Relaxed structures: Fm-3m Co2FeAl(110) on Fm-3m CaF2(110)

1 cell of Co2FeAl(110) on 1 of CaF2(110), with [1-10] along [1-10]; the film is strained by −3.8% and −3.8% in the plane and +4.2% along its normal. The learned potential PET-MAD placed the film on the substrate, for up to three pairs of terminations. DFT then relaxed up to 6 Å on each side of the interface, with the rest of the substrate held and the rest of the film rigid, and the same atoms of each slab alone.

The interface (6 Al, 10 Ca, 12 Co, 20 F and 6 Fe atoms), relaxed in r2SCAN+rVV10:
54
Lattice="3.8374 0 0 0 5.4269 0 0 0 44.8" pbc="T T F"
F 0.003 1.426 7.248
F 0.003 4 7.256
Ca 1.921 2.713 7.436
Ca 0.001 0 9.107
F 1.921 1.349 9.211
F 1.921 4.078 9.212
F 0.001 1.355 11.094
Ca 1.919 2.713 11.13
F 0.001 4.071 11.095
Ca 0 0 13.024
F 1.919 1.357 13.024
F 1.919 4.07 13.024
F 0 1.357 14.943
Ca 1.919 2.713 14.943
F 0 4.07 14.943
Ca 0 0 16.861
F 1.919 1.357 16.861
F 1.919 4.07 16.861
F 0 1.357 18.78
Ca 1.919 2.713 18.78
F 0 4.07 18.78
F 1.919 1.352 20.712
F 1.919 4.069 20.668
Ca 0 5.412 20.686
F 0 3.992 22.516
Ca 1.919 2.707 22.606
F 0 1.301 22.677
F 1.919 4.235 24.279
Ca 0 5.317 24.476
F 1.919 1.493 24.741
Al 1.918 1.753 26.61
Co 0 0.508 27.421
Co 3.837 3.038 27.389
Fe 1.918 4.484 27.355
Co 1.918 0.462 29.305
Co 1.918 3.104 29.306
Fe 3.837 1.787 29.427
Al 3.837 4.494 29.408
Co 3.837 0.422 31.426
Al 1.918 1.782 31.406
Co 3.837 3.143 31.428
Fe 1.918 4.495 31.38
Co 1.918 0.425 33.448
Fe 3.837 1.781 33.448
Co 1.918 3.138 33.448
Al 3.837 4.495 33.448
Co 3.837 0.425 35.527
Al 1.918 1.781 35.527
Co 3.837 3.138 35.527
Fe 1.918 4.495 35.527
Co 1.918 0.425 37.607
Fe 3.837 1.781 37.607
Co 1.918 3.138 37.607
Al 3.837 4.495 37.607

The strained slab of Fm-3m Co2FeAl(110) alone (6 Al, 12 Co and 6 Fe atoms), relaxed in r2SCAN+rVV10:
24
Lattice="3.8374 0 0 0 5.4269 0 0 0 24" pbc="T T F"
Al 1.916 1.561 6.797
Co 3.835 0.199 6.944
Co 3.835 2.923 6.944
Fe 1.916 4.274 6.987
Co 1.916 0.217 8.946
Co 1.916 2.904 8.946
Fe 3.835 1.561 8.95
Al 3.835 4.274 8.988
Co 3.835 0.204 10.999
Al 1.916 1.561 11.008
Co 3.835 2.918 10.999
Fe 1.916 4.274 11.002
Co 1.917 0.204 13.04
Fe 3.835 1.561 13.04
Co 1.917 2.917 13.04
Al 3.835 4.274 13.04
Co 3.835 0.204 15.119
Al 1.917 1.561 15.119
Co 3.835 2.917 15.119
Fe 1.917 4.274 15.119
Co 1.917 0.204 17.199
Fe 3.835 1.561 17.199
Co 1.917 2.917 17.199
Al 3.835 4.274 17.199
